Relaxed crystal structures

SmTh3N4 (Pm-3m), relaxed in r2SCAN:
{"group": "Pm-3m", "cell": {"a": 5.141}, "sites": [["Sm", "1a", 0, 0, 0], ["Th", "3c", 0, 0.5, 0.5], ["N", "1b", 0.5, 0.5, 0.5], ["N", "3d", 0.5, 0, 0]]}
